Relaxed structures from a DFT study of CH3CHCH2 adsorbed on Al/Sc-terminated Al3Sc(111)

They can include metastable forms and reference structures, such as a clean host or a free molecule. Learned potentials proposed many of the starting structures, and made any amorphous part.

A slab (Al48C3H6Sc16), relaxed in rev-vdW-DF2 with the first 32 atoms held:
73
Lattice="11.5808 0 0 -5.7904 10.0292 0 0 0 25" pbc="T T F"
Sc 0 0 6
Al 2.895 0 6
Sc 5.79 0 6
Al 8.686 0 6
Al -1.448 2.507 6
Al 1.448 2.507 6
Al 4.343 2.507 6
Al 7.238 2.507 6
Sc -2.895 5.015 6
Al 0 5.015 6
Sc 2.895 5.015 6
Al 5.79 5.015 6
Al -4.343 7.522 6
Al -1.448 7.522 6
Al 1.448 7.522 6
Al 4.343 7.522 6
Al 1.448 0.836 8.364
Al 4.343 0.836 8.364
Al 7.238 0.836 8.364
Al 10.133 0.836 8.364
Sc 0 3.343 8.364
Al 2.895 3.343 8.364
Sc 5.79 3.343 8.364
Al 8.686 3.343 8.364
Al -1.448 5.85 8.364
Al 1.448 5.85 8.364
Al 4.343 5.85 8.364
Al 7.238 5.85 8.364
Sc -2.895 8.358 8.364
Al 0 8.358 8.364
Sc 2.895 8.358 8.364
Al 5.79 8.358 8.364
Al -0.015 1.673 10.735
Sc 2.891 1.671 10.733
Al 5.801 1.69 10.735
Sc 8.691 1.679 10.732
Al -1.458 4.175 10.735
Sc -0.004 6.691 10.728
Sc 5.794 6.692 10.715
Al 1.467 9.195 10.739
Al 4.324 4.191 10.777
Al 7.172 4.155 10.778
Al -2.896 6.72 10.764
Al 2.896 6.678 10.774
Al -4.324 9.184 10.76
Al -1.487 9.176 10.773
Al 4.29 9.155 10.775
Al 1.379 4.142 10.854
Sc 5.801 0.01 13.044
Sc 8.663 5.019 13.035
Sc 5.777 10.01 13.037
Al 4.49 2.496 13.057
Al 1.504 7.646 13.084
Al -1.379 2.552 13.182
Sc 2.78 4.961 13.212
Al -2.913 9.983 13.246
Al 8.69 -0.001 13.263
Al 1.488 2.37 13.284
Al 7.251 2.515 13.272
Al 5.774 4.997 13.252
Al -0.074 5.117 13.254
Al -4.348 7.53 13.261
Al -1.487 7.536 13.259
Al 4.321 7.524 13.253
C 2.076 3.591 14.946
C 1.099 4.756 15.042
H 3.142 3.922 15.095
H 0.127 4.308 15.326
H 1.966 2.841 15.746
H 2.422 6.313 15.839
C 1.454 5.832 16.067
H 0.694 6.629 16.102
H 1.544 5.396 17.079

A slab (Al48C3H6Sc16), relaxed in rev-vdW-DF2 with the first 32 atoms held:
73
Lattice="11.5808 0 0 -5.7904 10.0292 0 0 0 25" pbc="T T F"
Sc 0 0 6
Al 2.895 0 6
Sc 5.79 0 6
Al 8.686 0 6
Al -1.448 2.507 6
Al 1.448 2.507 6
Al 4.343 2.507 6
Al 7.238 2.507 6
Sc -2.895 5.015 6
Al 0 5.015 6
Sc 2.895 5.015 6
Al 5.79 5.015 6
Al -4.343 7.522 6
Al -1.448 7.522 6
Al 1.448 7.522 6
Al 4.343 7.522 6
Al 1.448 0.836 8.364
Al 4.343 0.836 8.364
Al 7.238 0.836 8.364
Al 10.133 0.836 8.364
Sc 0 3.343 8.364
Al 2.895 3.343 8.364
Sc 5.79 3.343 8.364
Al 8.686 3.343 8.364
Al -1.448 5.85 8.364
Al 1.448 5.85 8.364
Al 4.343 5.85 8.364
Al 7.238 5.85 8.364
Sc -2.895 8.358 8.364
Al 0 8.358 8.364
Sc 2.895 8.358 8.364
Al 5.79 8.358 8.364
Sc 2.894 1.675 10.732
Sc 8.687 1.676 10.719
Al 4.364 4.181 10.742
Al -2.909 6.691 10.739
Sc -0.004 6.684 10.731
Al 2.906 6.703 10.736
Sc 5.796 6.695 10.733
Al -4.356 9.189 10.73
Al -0.001 1.706 10.762
Al 5.792 1.667 10.772
Al 7.186 4.142 10.778
Al -1.43 4.169 10.761
Al 1.409 4.159 10.774
Al -1.517 9.153 10.845
Al 1.431 9.202 10.77
Al 4.277 9.169 10.775
Sc 11.553 0.003 13.031
Sc 2.908 5.022 13.047
Sc 8.674 4.997 13.04
Al 4.403 2.631 13.095
Al 1.594 7.506 13.057
Al 2.808 0.089 13.232
Al -0.018 4.972 13.243
Al -4.275 7.567 13.189
Sc -0.108 9.968 13.185
Al 2.879 10.007 13.248
Al -1.452 2.517 13.263
Al 1.409 2.519 13.257
Al 7.213 2.505 13.271
Al 5.799 5.019 13.266
Al -1.408 7.399 13.294
Al 4.354 7.529 13.273
C -0.817 8.654 14.979
H 0.255 9.009 15.023
C -1.781 9.843 14.976
H -2.731 9.491 15.417
H 4.325 0.675 15.589
H -0.186 6.921 16.166
C -0.921 7.741 16.206
H -1.924 7.294 16.278
H -0.744 8.32 17.13

A slab (Al48C3H6Sc16), relaxed in rev-vdW-DF2 with the first 32 atoms held:
73
Lattice="11.5808 0 0 -5.7904 10.0292 0 0 0 25" pbc="T T F"
Sc 0 0 6
Al 2.895 0 6
Sc 5.79 0 6
Al 8.686 0 6
Al -1.448 2.507 6
Al 1.448 2.507 6
Al 4.343 2.507 6
Al 7.238 2.507 6
Sc -2.895 5.015 6
Al 0 5.015 6
Sc 2.895 5.015 6
Al 5.79 5.015 6
Al -4.343 7.522 6
Al -1.448 7.522 6
Al 1.448 7.522 6
Al 4.343 7.522 6
Al 1.448 0.836 8.364
Al 4.343 0.836 8.364
Al 7.238 0.836 8.364
Al 10.133 0.836 8.364
Sc 0 3.343 8.364
Al 2.895 3.343 8.364
Sc 5.79 3.343 8.364
Al 8.686 3.343 8.364
Al -1.448 5.85 8.364
Al 1.448 5.85 8.364
Al 4.343 5.85 8.364
Al 7.238 5.85 8.364
Sc -2.895 8.358 8.364
Al 0 8.358 8.364
Sc 2.895 8.358 8.364
Al 5.79 8.358 8.364
Sc 2.881 1.696 10.689
Sc 8.692 1.695 10.694
Al -2.917 6.703 10.729
Al 2.909 6.699 10.734
Sc 5.787 6.68 10.742
Al -4.329 9.188 10.74
Al 4.327 9.189 10.739
Al -0.002 1.728 10.756
Al 5.785 1.659 10.806
Al 4.376 4.147 10.757
Al 7.194 4.145 10.761
Al -1.425 4.182 10.752
Al 1.417 4.184 10.762
Sc -0.005 6.72 10.818
Al -1.49 9.189 10.804
Al 1.481 9.18 10.813
Sc 0 0.003 13.03
Sc 2.92 4.986 13.038
Sc 8.667 4.991 13.024
Al 2.807 0.045 13.114
Al 8.783 0.041 13.089
Al 4.368 2.489 13.237
Al 7.219 2.488 13.237
Al 5.792 4.948 13.243
Al 0.005 4.979 13.218
Al 4.346 7.517 13.222
Al 7.238 7.519 13.231
Sc -0.003 9.865 13.229
Al -1.427 2.53 13.26
Al 1.431 2.517 13.257
Al -1.617 7.542 13.251
Al 1.613 7.505 13.276
C 0.804 8.536 14.966
C -0.678 8.241 15.058
H 1.038 9.626 15.127
H -0.76 7.155 15.277
H 1.422 8.062 15.748
H 4.393 0.077 15.943
H -2.522 8.745 16.125
C -1.454 9.018 16.117
H -1.041 8.831 17.125

A slab (Al48C3H6Sc16), relaxed in rev-vdW-DF2 with the first 32 atoms held:
73
Lattice="11.5808 0 0 -5.7904 10.0292 0 0 0 25" pbc="T T F"
Sc 0 0 6
Al 2.895 0 6
Sc 5.79 0 6
Al 8.686 0 6
Al -1.448 2.507 6
Al 1.448 2.507 6
Al 4.343 2.507 6
Al 7.238 2.507 6
Sc -2.895 5.015 6
Al 0 5.015 6
Sc 2.895 5.015 6
Al 5.79 5.015 6
Al -4.343 7.522 6
Al -1.448 7.522 6
Al 1.448 7.522 6
Al 4.343 7.522 6
Al 1.448 0.836 8.364
Al 4.343 0.836 8.364
Al 7.238 0.836 8.364
Al 10.133 0.836 8.364
Sc 0 3.343 8.364
Al 2.895 3.343 8.364
Sc 5.79 3.343 8.364
Al 8.686 3.343 8.364
Al -1.448 5.85 8.364
Al 1.448 5.85 8.364
Al 4.343 5.85 8.364
Al 7.238 5.85 8.364
Sc -2.895 8.358 8.364
Al 0 8.358 8.364
Sc 2.895 8.358 8.364
Al 5.79 8.358 8.364
Sc 2.884 1.693 10.694
Sc 8.695 1.699 10.691
Al -2.918 6.704 10.737
Al 2.91 6.698 10.725
Sc 5.784 6.681 10.742
Al -4.341 9.188 10.734
Al 4.314 9.189 10.748
Al -0.004 1.728 10.756
Al 5.791 1.659 10.805
Al 4.376 4.147 10.754
Al 7.194 4.147 10.764
Al -1.426 4.186 10.759
Al 1.418 4.179 10.753
Sc 0.002 6.72 10.818
Al -1.492 9.179 10.815
Al 1.479 9.192 10.798
Sc 11.571 0.004 13.03
Sc 2.908 4.993 13.025
Sc 8.655 4.986 13.037
Al 2.777 0.041 13.085
Al 8.753 0.048 13.123
Al 4.361 2.497 13.229
Al 7.212 2.482 13.247
Al 5.779 4.948 13.241
Al -0.025 4.977 13.214
Al 4.343 7.515 13.23
Al 7.233 7.523 13.227
Al 1.612 7.555 13.238
Sc -0.002 9.867 13.225
Al -1.435 2.526 13.261
Al 1.424 2.523 13.258
Al -1.618 7.498 13.281
C -0.808 8.54 14.964
C 0.67 8.229 15.052
H -1.031 9.634 15.123
H 0.736 7.138 15.252
H -1.429 8.077 15.75
H 7.202 0.039 15.97
H 2.518 8.69 16.131
C 1.454 8.976 16.126
H 1.036 8.777 17.13

A slab (Al48C3H6Sc16), relaxed in rev-vdW-DF2 with the first 32 atoms held:
73
Lattice="11.5808 0 0 -5.7904 10.0292 0 0 0 25" pbc="T T F"
Sc 0 0 6
Al 2.895 0 6
Sc 5.79 0 6
Al 8.686 0 6
Al -1.448 2.507 6
Al 1.448 2.507 6
Al 4.343 2.507 6
Al 7.238 2.507 6
Sc -2.895 5.015 6
Al 0 5.015 6
Sc 2.895 5.015 6
Al 5.79 5.015 6
Al -4.343 7.522 6
Al -1.448 7.522 6
Al 1.448 7.522 6
Al 4.343 7.522 6
Al 1.448 0.836 8.364
Al 4.343 0.836 8.364
Al 7.238 0.836 8.364
Al 10.133 0.836 8.364
Sc 0 3.343 8.364
Al 2.895 3.343 8.364
Sc 5.79 3.343 8.364
Al 8.686 3.343 8.364
Al -1.448 5.85 8.364
Al 1.448 5.85 8.364
Al 4.343 5.85 8.364
Al 7.238 5.85 8.364
Sc -2.895 8.358 8.364
Al 0 8.358 8.364
Sc 2.895 8.358 8.364
Al 5.79 8.358 8.364
Al 0.014 1.684 10.734
Sc 2.891 1.665 10.742
Al 5.768 1.688 10.729
Al 1.431 4.175 10.739
Al 4.357 4.174 10.74
Sc 0.006 6.709 10.694
Sc 5.776 6.711 10.689
Sc 8.68 1.705 10.818
Al -1.414 4.165 10.813
Al 7.195 4.174 10.804
Al -2.901 6.673 10.806
Al 2.893 6.743 10.756
Al -4.31 9.162 10.757
Al -1.492 9.159 10.761
Al 1.47 9.197 10.752
Al 4.313 9.198 10.761
Sc 2.895 5.017 13.03
Sc -5.766 10.001 13.038
Sc -0.02 10.005 13.023
Al 0.096 5.055 13.091
Al 5.702 5.059 13.115
Al 1.45 2.502 13.221
Al 4.341 2.504 13.231
Sc 8.681 4.85 13.229
Al -4.318 7.503 13.238
Al -1.468 7.501 13.237
Al -2.895 9.961 13.243
Al 2.901 9.993 13.217
Al -1.283 2.49 13.277
Al 7.067 2.526 13.251
Al 1.468 7.544 13.26
Al 4.325 7.531 13.256
C 9.486 3.521 14.967
C 8.005 3.218 15.06
H -1.866 4.613 15.125
H 7.93 2.131 15.274
H -1.474 3.053 15.75
H 7.274 5.074 15.953
H 6.16 3.703 16.131
C 7.225 3.984 16.124
H 7.64 3.796 17.131
